Relaxed surfaces of PrO (Fm-3m)

Miller indices refer to the conventional cell with roughly a = 5.1 Å. A slab's termination, or an adsorbate's site, needn't be the most stable one. Unless it was free, the lattice is the bulk crystal's, which may come from another functional.

A (100) slab (3 O and 3 Pr atoms), relaxed in RPBE:
6
Lattice="3.6441 0 0 0 3.6441 0 0 0 20.7136" pbc="T T F"
O 1.822 1.822 7.71
Pr 0 0 7.906
O 0 0 10.357
Pr 1.822 1.822 10.357
Pr 0 0 12.808
O 1.822 1.822 13.004

A (100) slab with N added as an adsorbate (1 N, 6 O and 6 Pr atoms), relaxed in RPBE with the first 8 atoms held:
13
Lattice="3.6441 3.6441 0 -3.6441 3.6441 0 0 0 20.7136" pbc="T T F"
O -1.822 1.822 6.46
O 1.822 1.822 6.46
Pr 0 0 6.656
Pr 0 3.644 6.656
O 0 0 9.107
Pr -1.822 1.822 9.107
Pr 1.822 1.822 9.107
O 0 3.644 9.107
O -1.603 5.321 11.478
O 1.603 5.321 11.478
Pr 0 0.367 11.827
Pr 0 4.638 13.128
N 0 6.685 13.779

A (100) slab (6 O and 6 Pr atoms), relaxed in RPBE with the first 8 atoms held:
12
Lattice="3.6441 3.6441 0 -3.6441 3.6441 0 0 0 20.7136" pbc="T T F"
O -1.822 1.822 6.46
O 1.822 1.822 6.46
Pr 0 0 6.656
Pr 0 3.644 6.656
O 0 0 9.107
Pr -1.822 1.822 9.107
Pr 1.822 1.822 9.107
O 0 3.644 9.107
O -1.576 5.222 11.613
O 1.576 5.222 11.613
Pr 0 0.332 11.656
Pr 0 4.53 13.044
